Relaxed structures: I-42d CuInSe2(110) on P3221 SiO2(10-11)

2 cells of CuInSe2(110) on 3 of SiO2(10-11), with [1-1-1] along [2-1-1-3]; the film is strained by +3.0% and +2.2% in the plane and −2.2% along its normal. The learned potential PET-MAD placed the film on the substrate, for up to three pairs of terminations. DFT then relaxed up to 6 Å on each side of the interface, with the rest of the substrate held and the rest of the film rigid, and the same atoms of each slab alone.

The interface (22 Cu, 22 In, 108 O, 44 Se and 54 Si atoms), relaxed in r2SCAN+rVV10:
250
Lattice="2.437 6.8404 0 -12.185 6.8404 0 0 0 53.76" pbc="T T F"
O -8.968 6.982 6.631
O -4.094 6.982 6.631
O 0.78 6.982 6.631
O -6.568 5.485 6.778
O -1.694 5.485 6.778
O -9.005 12.325 6.778
Si -7.606 6.693 7.242
Si -2.732 6.693 7.242
Si 2.142 6.693 7.242
O -3.172 3.316 7.363
O -10.483 10.157 7.363
O -5.609 10.157 7.363
Si -6.869 4.304 7.821
Si -1.995 4.304 7.821
Si -9.306 11.144 7.821
O -11.675 7.887 7.976
O -6.801 7.887 7.976
O -1.927 7.887 7.976
Si -4.204 2.579 8.369
Si 0.67 2.579 8.369
O -5.615 3.442 8.386
O -0.741 3.442 8.386
Si -6.641 9.419 8.369
O -8.052 10.282 8.386
O -7.765 5.482 8.82
O -2.891 5.482 8.82
O -10.202 12.323 8.82
O -3.419 2.608 9.818
O -10.73 9.449 9.818
O -5.856 9.449 9.818
Si -8.576 5.924 10.21
Si -3.702 5.924 10.21
Si 1.172 5.924 10.21
O -8.772 7.538 10.189
O -3.898 7.538 10.189
O 0.976 7.538 10.189
O -5.158 5.261 10.411
O -0.284 5.261 10.411
O -7.595 12.101 10.411
Si -2.355 1.904 10.828
Si -9.666 8.745 10.828
Si -4.792 8.745 10.828
O -1.33 3.045 11.407
O -7.618 5.372 11.386
O -2.744 5.372 11.386
O -8.641 9.886 11.407
O -3.767 9.886 11.407
O -10.055 12.213 11.386
Si -6.179 4.657 11.534
Si -1.305 4.657 11.534
Si -8.616 11.497 11.534
O -10.51 8.105 12.044
O -5.636 8.105 12.044
O -0.762 8.105 12.044
O -5.636 5.041 13.002
O -0.762 5.041 13.002
O -8.073 11.881 13.002
Si -11.053 8.488 13.512
Si -6.179 8.488 13.512
Si -1.305 8.488 13.512
O -3.767 3.26 13.639
O 1.107 3.26 13.639
O -6.204 10.1 13.639
O -0.345 1.033 13.707
O -7.656 7.874 13.707
O -2.782 7.874 13.707
Si -4.701 4.455 14.184
Si 0.173 4.455 14.184
Si -7.138 11.295 14.184
O -8.641 5.65 14.729
O -3.767 5.65 14.729
O 1.107 5.65 14.729
O -10.093 7.877 14.66
O -5.219 7.877 14.66
O -0.345 7.877 14.66
Si -8.616 7.262 14.855
Si -3.742 7.262 14.855
Si 1.132 7.262 14.855
O -5.636 3.869 15.365
O -0.762 3.869 15.365
O -8.073 10.709 15.365
O -0.762 0.805 16.324
O -8.073 7.645 16.324
O -3.199 7.645 16.324
Si -6.179 4.253 16.834
Si -1.305 4.253 16.834
Si -8.616 11.093 16.834
O -2.782 3.638 17.029
O -6.204 5.864 16.96
O -1.33 5.864 16.96
O -10.093 10.478 17.029
O -5.219 10.478 17.029
O -8.641 12.705 16.96
Si -12.012 7.059 17.505
Si -7.138 7.059 17.505
Si -2.264 7.059 17.505
O -5.219 3.641 17.982
O -0.345 3.641 17.982
O -7.656 10.481 17.982
O -11.078 8.255 18.05
O -6.204 8.255 18.05
O -1.33 8.255 18.05
Si -3.742 3.026 18.177
Si -11.053 9.866 18.177
Si -6.179 9.866 18.177
O -8.073 6.474 18.687
O -3.199 6.474 18.687
O 1.675 6.474 18.687
O -3.199 3.41 19.645
O -10.51 10.25 19.645
O -5.636 10.25 19.645
O -1.108 1.78 20.098
Si 1.181 7.007 20.106
O -0.357 6.573 20.22
Si -8.599 6.8 20.192
Si -3.769 6.787 20.177
O -10.062 6.139 20.34
O -4.001 8.371 20.339
O -8.746 8.4 20.442
O -5.146 6.009 20.487
Si -2.035 2.961 20.699
Si -4.863 9.595 20.915
Si -9.656 9.666 20.867
O -1.127 4.225 21.107
O 2.078 6.297 21.244
O -7.597 6.203 21.316
O -2.697 6.339 21.283
Si -1.185 5.821 21.379
O -8.69 10.84 21.393
O -6.301 3.878 21.478
Si -8.661 12.455 21.464
Si -6.176 5.48 21.626
O -10.743 9.319 22.017
O -2.644 2.314 22.052
O -5.812 9.103 22.164
O -0.487 6.229 22.757
O -10.647 6.021 22.942
O -3.406 4.457 23.246
O -5.707 5.726 23.156
Si -3.15 2.888 23.467
Si -10.909 9.664 23.582
Si -5.935 9.612 23.717
O -6.313 11.169 23.667
O -2.064 8.98 23.843
O 0.71 4.272 23.944
Si -4.344 5.537 24.044
O -3.687 7.016 23.971
Si -9.688 5.562 24.146
O 0.331 1.636 24.163
Si -0.123 5.653 24.224
O -9.433 9.488 24.224
O -8.68 6.841 24.354
O -4.527 9.433 24.496
Si -3.298 8.398 24.648
O -6.997 8.777 24.642
O -2.088 2.53 24.668
O 0.914 6.74 24.917
Si -8.528 8.338 24.878
Si -0.993 1.4 25.043
O -1.468 5.524 25.022
O -8.067 12.063 25.47
O -4.426 5.07 25.574
In -2.668 5.401 26.669
Se -7.233 4.606 26.858
Se -2.747 8.104 26.89
Se -9.536 8.2 27.033
Cu 0.194 1.83 27.074
Se -0.211 4.112 27.251
In -9.58 5.542 27.253
Cu -4.736 9.219 27.557
Se -1.417 1.082 28.674
Cu -3.657 2.094 28.853
In -6.019 5.444 28.939
Se -6.253 8.087 28.914
Se -3.586 4.504 28.995
In 1.2 5.301 28.96
Cu -8.481 8.974 29.058
Se -8.5 11.372 29.192
Se -2.385 7.919 30.748
In -0.099 2.046 30.845
Se -9.79 7.944 30.81
Cu -2.45 5.472 30.908
In -4.842 8.924 30.941
Cu -9.68 5.531 31.01
Se -7.404 4.711 31.068
Se -0.157 4.672 31.122
Se -3.776 4.7 32.804
Se -8.649 11.54 32.804
In -3.659 2.061 32.919
Cu -6.097 5.475 32.923
Cu 1.214 5.475 32.923
In -8.533 8.901 32.919
Se -1.2 1.076 33.043
Se -6.074 7.917 33.043
Se -7.293 4.495 34.803
Se 0.019 4.495 34.803
Cu -0.004 2.055 34.925
In -9.75 5.48 34.927
In -2.439 5.48 34.927
Cu -4.878 8.895 34.925
Se -9.867 8.12 35.041
Se -2.556 8.12 35.041
Se -1.339 1.28 36.806
Se -6.213 8.12 36.806
Cu -3.66 2.055 36.926
In -6.096 5.481 36.922
In 1.215 5.481 36.922
Cu -8.534 8.895 36.926
Se -3.637 4.496 37.046
Se -8.511 11.337 37.046
Se -9.729 7.915 38.806
Se -2.418 7.915 38.806
In -0.002 2.06 38.929
Cu -9.752 5.475 38.928
Cu -2.441 5.475 38.928
In -4.876 8.901 38.929
Se -7.43 4.7 39.044
Se -0.119 4.7 39.044
Se -3.776 4.7 40.808
Se -8.649 11.54 40.808
In -3.659 2.061 40.924
Cu -6.097 5.475 40.928
Cu 1.214 5.475 40.928
In -8.533 8.901 40.924
Se -1.2 1.076 41.048
Se -6.074 7.917 41.048
Se -7.294 4.496 42.791
Se 0.017 4.496 42.791
In -2.442 5.45 42.942
In -7.316 12.29 42.942
Cu -0.022 2.055 42.98
Se -9.888 8.094 43.031
Se -2.577 8.094 43.031
Cu -4.897 8.896 42.98
Se -1.468 1.302 44.799
Se -6.342 8.143 44.799
In -6.098 5.546 44.897
In 1.213 5.546 44.897
Se -3.694 4.453 45.025
Se -8.568 11.293 45.025
Cu -8.768 8.805 45.073
Cu -1.456 8.805 45.073
In 0.449 2.231 46.271
Cu -9.471 5.741 46.294
Cu -2.16 5.741 46.294
In -4.425 9.071 46.271
Se -7.412 4.681 46.964
Se -0.101 4.681 46.964
Se -9.652 7.931 47.109
Se -2.341 7.931 47.109

The strained slab of I-42d CuInSe2(110) alone (22 Cu, 22 In and 44 Se atoms), relaxed in r2SCAN+rVV10:
88
Lattice="2.437 6.8404 0 -12.185 6.8404 0 0 0 33.6" pbc="T T F"
Se -9.858 8.202 6.628
Se -2.547 8.202 6.628
Se -7.321 4.525 6.753
Se -0.01 4.526 6.754
Cu 0.318 2.248 7.421
Cu -4.557 9.088 7.421
In -9.447 5.858 7.453
In -2.137 5.858 7.453
Cu -8.683 8.707 8.637
Cu -1.372 8.706 8.637
Se -1.404 1.24 8.704
Se -6.278 8.08 8.704
In -6.043 5.454 8.814
In 1.268 5.454 8.814
Se -3.661 4.372 8.931
Se -8.535 11.213 8.931
Cu -2.452 5.462 10.747
Se -9.763 7.915 10.687
Se -2.452 7.915 10.687
Cu -7.326 12.302 10.748
In -0.035 2.074 10.79
In -4.909 8.914 10.79
Se -7.433 4.709 10.927
Se -0.122 4.709 10.927
Se -3.781 4.71 12.679
Se -8.655 11.551 12.679
In -3.664 2.071 12.795
Cu -6.103 5.485 12.799
Cu 1.208 5.485 12.799
In -8.538 8.912 12.795
Se -1.206 1.086 12.919
Se -6.08 7.927 12.919
Se -7.298 4.505 14.679
Se 0.013 4.505 14.679
Cu -0.01 2.065 14.801
In -9.756 5.491 14.803
In -2.445 5.491 14.803
Cu -4.884 8.905 14.801
Se -9.873 8.131 14.917
Se -2.562 8.131 14.917
Se -1.344 1.29 16.682
Se -6.218 8.13 16.682
Cu -3.666 2.065 16.802
In -6.101 5.491 16.797
In 1.21 5.491 16.797
Cu -8.54 8.905 16.802
Se -3.643 4.507 16.921
Se -8.517 11.347 16.921
Se -9.735 7.926 18.681
Se -2.424 7.926 18.681
In -0.008 2.07 18.805
Cu -9.758 5.485 18.803
Cu -2.447 5.485 18.803
In -4.882 8.911 18.805
Se -7.436 4.71 18.919
Se -0.125 4.71 18.919
Se -3.781 4.71 20.684
Se -8.655 11.551 20.684
In -3.664 2.071 20.8
Cu -6.103 5.485 20.804
Cu 1.208 5.485 20.804
In -8.538 8.912 20.8
Se -1.206 1.086 20.924
Se -6.08 7.927 20.924
Se -7.3 4.506 22.667
Se 0.011 4.506 22.667
In -2.448 5.46 22.817
In -7.322 12.3 22.817
Cu -0.028 2.066 22.856
Se -9.894 8.104 22.907
Se -2.582 8.104 22.907
Cu -4.902 8.906 22.856
Se -1.474 1.313 24.674
Se -6.348 8.153 24.674
In -6.104 5.557 24.772
In 1.207 5.557 24.772
Se -3.7 4.463 24.901
Cu -8.773 8.816 24.949
Cu -1.462 8.816 24.949
Se -8.574 11.303 24.901
In 0.443 2.241 26.147
In -4.431 9.081 26.147
Cu -9.477 5.752 26.169
Cu -2.166 5.752 26.169
Se -7.418 4.691 26.839
Se -0.106 4.691 26.839
Se -9.658 7.941 26.985
Se -2.347 7.941 26.985

The interface (22 Cu, 22 In, 108 O, 44 Se and 54 Si atoms), relaxed in r2SCAN+rVV10:
250
Lattice="2.437 6.8404 0 -12.185 6.8404 0 0 0 56" pbc="T T F"
O -0.618 2.595 7.02
O -7.929 9.435 7.02
O -3.055 9.435 7.02
Si -1.241 3.105 8.313
Si -8.552 9.945 8.313
Si -3.678 9.945 8.313
O -6.097 4.836 8.512
O -1.223 4.836 8.512
O -8.534 11.677 8.512
O -2.802 2.795 8.7
O -10.113 9.635 8.7
O -5.239 9.635 8.7
Si -6.719 5.871 9.475
Si -1.845 5.871 9.475
Si -9.156 12.712 9.475
O -11.034 7.322 9.571
O -6.16 7.322 9.571
O -1.286 7.322 9.571
O -0.416 2.668 9.709
O -7.727 9.509 9.709
O -2.853 9.509 9.709
Si -3.779 2.146 9.762
Si -11.091 8.986 9.762
Si -6.216 8.986 9.762
O -8.015 5.514 10.318
O -3.141 5.514 10.318
O 1.733 5.514 10.318
O -3.243 2.411 11.269
O -10.554 9.251 11.269
O -5.68 9.251 11.269
Si -8.625 5.906 11.791
Si -3.751 5.906 11.791
Si 1.123 5.906 11.791
O -5.261 5.304 11.886
O -0.387 5.304 11.886
O -8.641 7.499 11.895
O -3.767 7.499 11.895
O 1.107 7.499 11.895
O -7.698 12.145 11.886
Si -2.279 1.862 12.421
Si -9.59 8.702 12.421
Si -4.716 8.702 12.421
O -7.673 5.252 12.907
O -2.799 5.252 12.907
O -10.11 12.092 12.907
O -1.33 3.045 12.966
O -8.641 9.886 12.966
O -3.767 9.886 12.966
Si -6.179 4.657 13.093
Si -1.305 4.657 13.093
Si -8.616 11.497 13.093
O -10.51 8.105 13.602
O -5.636 8.105 13.602
O -0.762 8.105 13.602
O -5.636 5.041 14.561
O -0.762 5.041 14.561
O -8.073 11.881 14.561
Si -11.053 8.488 15.071
Si -6.179 8.488 15.071
Si -1.305 8.488 15.071
O -3.767 3.26 15.197
O 1.107 3.26 15.197
O -6.204 10.1 15.197
O -0.345 1.033 15.266
O -7.656 7.874 15.266
O -2.782 7.874 15.266
Si -4.701 4.455 15.742
Si 0.173 4.455 15.742
Si -7.138 11.295 15.742
O -10.093 7.877 16.219
O -5.219 7.877 16.219
O -0.345 7.877 16.219
O -8.641 5.65 16.287
O -3.767 5.65 16.287
O 1.107 5.65 16.287
Si -8.616 7.262 16.414
Si -3.742 7.262 16.414
Si 1.132 7.262 16.414
O -5.636 3.869 16.924
O -0.762 3.869 16.924
O -8.073 10.709 16.924
O -0.762 0.805 17.882
O -8.073 7.645 17.882
O -3.199 7.645 17.882
Si -6.179 4.253 18.392
Si -1.305 4.253 18.392
Si -8.616 11.093 18.392
O -6.204 5.864 18.519
O -1.33 5.864 18.519
O -8.641 12.705 18.519
O -2.782 3.638 18.587
O -10.093 10.478 18.587
O -5.219 10.478 18.587
Si -12.012 7.059 19.064
Si -7.138 7.059 19.064
Si -2.264 7.059 19.064
O -5.219 3.641 19.541
O -0.345 3.641 19.541
O -7.656 10.481 19.541
O -11.078 8.255 19.609
O -6.204 8.255 19.609
O -1.33 8.255 19.609
Si -3.742 3.026 19.736
Si -11.053 9.866 19.736
Si -6.179 9.866 19.736
O -8.073 6.474 20.246
O -3.199 6.474 20.246
O 1.675 6.474 20.246
O -3.199 3.41 21.204
O -10.51 10.25 21.204
O -5.636 10.25 21.204
O -10.111 6.103 21.708
Si -8.699 6.843 21.667
Si -3.715 6.884 21.716
Si 1.153 6.888 21.739
O -1.3 1.657 21.807
O -3.681 8.5 21.783
O -5.271 6.401 21.889
O -8.746 8.414 21.953
O -0.311 6.328 22.09
Si -4.619 9.683 22.332
Si -2.227 2.856 22.371
Si -9.669 9.67 22.451
O -1.24 4.039 22.807
O -6.123 4.083 22.764
O -2.8 6.211 22.854
O 2.172 6.304 22.86
O -8.676 10.845 22.927
O -7.763 6.2 22.989
Si -8.584 12.444 22.966
Si -6.066 5.651 23.068
Si -1.317 5.611 23.152
O -5.531 9.131 23.535
O -3.157 2.369 23.574
O -10.65 9.176 23.613
O -10.15 6.066 24.257
O -5.637 6.054 24.518
Si -8.586 5.952 24.607
O -0.958 5.767 24.707
O -5.667 11.319 24.931
Si -3.769 2.724 25.037
O -2.793 8.864 25.044
Si -5.989 9.724 24.972
Si -11.01 9.494 25.18
O -7.559 9.53 25.182
O -3.901 4.305 25.278
O 1.142 4.251 25.382
O -0.295 2.142 25.514
O -8.078 7.042 25.601
Si 0.152 5.439 25.87
O 1.134 6.7 25.856
Si -4.874 5.481 25.957
O -2.826 2.039 26.132
O -9.875 8.814 26.078
O -5.161 9.006 26.14
O -3.804 6.715 26.207
Si -3.686 8.301 26.268
Si -8.293 8.539 26.268
Si -1.387 1.362 26.427
Cu -6.419 5.232 27.536
O -3.014 8.866 27.639
O -7.654 8.642 27.692
Se -0.868 5.331 27.939
O -1.148 1.343 27.988
Se -8.456 5.308 28.679
Se -10.472 8.894 29.03
In -6.338 9.606 28.989
In -0.668 2.977 29.223
Se -3.875 8.374 29.187
Cu 0.628 6.692 29.351
Cu -10.308 6.59 29.498
Se -9.717 12.478 30.637
Se -5.032 5.49 30.667
Cu -7.412 6.113 30.756
Se -2.368 1.907 30.886
In -4.796 2.953 30.955
Se -7.229 8.586 31.178
In -9.518 9.881 31.165
Se -1.183 5.413 32.637
Se -8.568 5.334 32.743
Cu -1.3 3.013 32.841
In -3.658 6.241 32.803
In -10.99 6.438 32.876
Cu -6.012 9.76 32.93
Se -3.746 8.905 32.983
Se -11.153 9.055 33.03
Se -2.569 2.137 34.724
Se -7.443 8.977 34.724
Cu -4.891 2.912 34.844
In -7.327 6.338 34.839
In -0.016 6.338 34.839
Cu -9.765 9.752 34.844
Se -4.868 5.353 34.963
Se -9.742 12.194 34.963
Se -10.96 8.772 36.723
Se -3.649 8.772 36.723
In -1.233 2.917 36.847
Cu -10.983 6.332 36.845
Cu -3.672 6.332 36.845
In -6.107 9.757 36.847
Se -8.661 5.557 36.961
Se -1.35 5.557 36.961
Se -5.006 5.557 38.726
Se -9.88 12.397 38.726
In -4.89 2.918 38.842
Cu -7.328 6.332 38.846
Cu -0.017 6.332 38.846
In -9.764 9.758 38.842
Se -2.431 1.933 38.966
Se -7.305 8.773 38.966
Se -8.523 5.352 40.726
Se -1.212 5.352 40.726
Cu -1.235 2.911 40.848
In -10.981 6.337 40.849
In -3.67 6.337 40.849
Cu -6.109 9.752 40.848
Se -11.098 8.977 40.964
Se -3.787 8.977 40.964
Se -2.569 2.137 42.728
Se -7.443 8.977 42.728
Cu -4.891 2.912 42.848
In -7.327 6.338 42.844
In -0.016 6.338 42.844
Cu -9.765 9.752 42.848
Se -4.868 5.353 42.968
Se -9.742 12.194 42.968
Se -10.962 8.773 44.711
Se -3.651 8.773 44.711
In -1.236 2.886 44.862
Cu -11.002 6.332 44.9
Cu -3.691 6.332 44.9
In -6.11 9.727 44.862
Se -8.682 5.531 44.951
Se -1.371 5.531 44.951
Se -5.136 5.58 46.719
Se -10.01 12.42 46.719
In -4.892 2.983 46.817
In -9.766 9.823 46.817
Se -2.488 1.889 46.945
Se -7.362 8.73 46.945
Cu -7.561 6.242 46.993
Cu -0.25 6.242 46.993
Cu -0.954 3.178 48.214
In -10.53 6.508 48.191
In -3.219 6.508 48.191
Cu -5.828 10.018 48.214
Se -11.08 8.958 48.883
Se -3.769 8.958 48.883
Se -8.446 5.368 49.029
Se -1.135 5.368 49.029

The slab of P3221 SiO2(10-11) alone (108 O and 54 Si atoms), relaxed in r2SCAN+rVV10:
162
Lattice="2.437 6.8404 0 -12.185 6.8404 0 0 0 34.56" pbc="T T F"
O -0.618 2.595 6.835
O -7.929 9.435 6.835
O -3.055 9.435 6.835
Si -1.241 3.105 8.128
Si -8.552 9.945 8.128
Si -3.678 9.945 8.128
O -6.097 4.836 8.327
O -1.223 4.836 8.327
O -8.534 11.677 8.327
O -2.802 2.795 8.515
O -10.113 9.635 8.515
O -5.239 9.635 8.515
Si -6.719 5.871 9.29
Si -1.845 5.871 9.29
Si -9.156 12.712 9.29
O -11.034 7.322 9.386
O -6.16 7.322 9.386
O -1.286 7.322 9.386
O -0.416 2.668 9.524
O -7.727 9.509 9.524
O -2.853 9.509 9.524
Si -3.779 2.146 9.577
Si -11.091 8.986 9.577
Si -6.216 8.986 9.577
O -8.015 5.514 10.132
O -3.141 5.514 10.132
O 1.733 5.514 10.132
O -3.243 2.411 11.084
O -10.554 9.251 11.084
O -5.68 9.251 11.084
Si -8.625 5.906 11.607
Si -3.751 5.906 11.607
Si 1.123 5.906 11.607
O -5.261 5.304 11.702
O -0.387 5.304 11.702
O -8.641 7.499 11.71
O -3.767 7.499 11.71
O 1.107 7.499 11.71
O -7.698 12.145 11.702
Si -2.279 1.862 12.236
Si -9.59 8.702 12.236
Si -4.716 8.702 12.236
O -7.673 5.252 12.722
O -2.799 5.252 12.722
O -10.11 12.092 12.722
O -1.33 3.045 12.781
O -8.641 9.886 12.781
O -3.767 9.886 12.781
Si -6.179 4.657 12.908
Si -1.305 4.657 12.908
Si -8.616 11.497 12.908
O -10.51 8.105 13.418
O -5.636 8.105 13.418
O -0.762 8.105 13.418
O -5.636 5.041 14.376
O -0.762 5.041 14.376
O -8.073 11.881 14.376
Si -11.053 8.488 14.886
Si -6.179 8.488 14.886
Si -1.305 8.488 14.886
O -3.767 3.26 15.012
O 1.107 3.26 15.012
O -6.204 10.1 15.012
O -0.345 1.033 15.081
O -7.656 7.874 15.081
O -2.782 7.874 15.081
Si -4.701 4.455 15.557
Si 0.173 4.455 15.557
Si -7.138 11.295 15.557
O -10.093 7.877 16.034
O -5.219 7.877 16.034
O -0.345 7.877 16.034
O -8.641 5.65 16.102
O -3.767 5.65 16.102
O 1.107 5.65 16.102
Si -8.616 7.262 16.229
Si -3.742 7.262 16.229
Si 1.132 7.262 16.229
O -5.636 3.869 16.739
O -0.762 3.869 16.739
O -8.073 10.709 16.739
O -0.762 0.805 17.697
O -8.073 7.645 17.697
O -3.199 7.645 17.697
Si -6.179 4.253 18.207
Si -1.305 4.253 18.207
Si -8.616 11.093 18.207
O -6.204 5.864 18.334
O -1.33 5.864 18.334
O -8.641 12.705 18.334
O -2.782 3.638 18.402
O -10.093 10.478 18.402
O -5.219 10.478 18.402
Si -12.012 7.059 18.879
Si -7.138 7.059 18.879
Si -2.264 7.059 18.879
O -5.219 3.641 19.356
O -0.345 3.641 19.356
O -11.078 8.255 19.424
O -6.204 8.255 19.424
O -1.33 8.255 19.424
O -7.656 10.481 19.356
Si -3.742 3.026 19.551
Si -11.053 9.866 19.551
Si -6.179 9.866 19.551
O -8.073 6.474 20.061
O -3.199 6.474 20.061
O 1.675 6.474 20.061
O -3.199 3.41 21.019
O -10.51 10.25 21.019
O -5.636 10.25 21.019
O -10.206 6.335 21.527
Si -8.724 6.929 21.452
Si -3.78 6.866 21.504
Si 1.083 6.881 21.51
O -1.397 1.633 21.647
O -3.77 8.467 21.591
O -5.325 6.338 21.66
O -0.425 6.309 21.678
O -8.632 8.498 21.667
Si -4.7 9.638 22.187
Si -2.304 2.835 22.26
Si -9.591 9.707 22.252
O -6.21 4.051 22.648
O -8.558 10.915 22.572
O -1.291 4.039 22.666
O -2.889 6.165 22.693
O 2.004 6.163 22.672
Si -8.639 12.498 22.724
Si -6.218 5.63 22.787
Si -1.346 5.622 22.803
O -7.829 6.204 22.773
O -5.671 9.083 23.333
O -3.246 2.45 23.463
O -10.432 9.214 23.469
O -10.277 6.086 24.072
O -5.611 6.057 24.237
O -0.363 1.619 24.307
O -0.732 6.013 24.282
O -2.937 8.607 24.343
Si -8.737 5.928 24.483
O -5.81 11.277 24.694
Si -6.168 9.678 24.782
Si -3.98 2.51 25.012
O 1.062 4.137 25.042
Si -11.21 9.258 25.023
O -7.71 9.437 24.987
O -3.85 4.231 25.122
Si 0.555 5.582 25.119
Si -4.384 5.672 25.163
O -8.079 6.949 25.435
Si -1.165 1.495 25.73
O -2.715 1.842 25.793
Si -3.681 8.475 25.803
O -10.006 8.581 25.843
O -5.185 9.013 25.873
O 1.24 6.661 26.012
O -3.791 6.805 26.058
Si -8.422 8.464 26.188
O -0.119 2.427 26.483
O -2.523 9.285 26.532
O -7.82 8.611 27.573
